Relaxed crystal structures

LaY2Co2 (R-3m), relaxed in PBEsol:
{"group": "R-3m", "cell": {"a": 3.802, "c": 29.148}, "sites": [["La", "3a", 0, 0, 0], ["Y", "6c", 0, 0, 0.4376], ["Co", "6c", 0, 0, 0.1662]]}

LaY4Co4 (P-3m1), relaxed in PBEsol:
{"group": "P-3m1", "cell": {"a": 3.812, "c": 16.591}, "sites": [["La", "1a", 0, 0, 0], ["Y", "2d", "1/3", "2/3", 0.1831], ["Y", "2d", "1/3", "2/3", 0.4021], ["Co", "2c", 0, 0, 0.2925], ["Co", "2d", "1/3", "2/3", 0.7062]]}

LaY4Co4 (Immm), relaxed in PBEsol:
{"group": "Immm", "cell": {"a": 3.826, "b": 24.61, "c": 4.004}, "sites": [["La", "2a", 0, 0, 0], ["Y", "4g", 0, 0.4098, 0], ["Y", "4h", 0, 0.207, 0.5], ["Co", "4g", 0, 0.122, 0], ["Co", "4h", 0, 0.3293, 0.5]]}
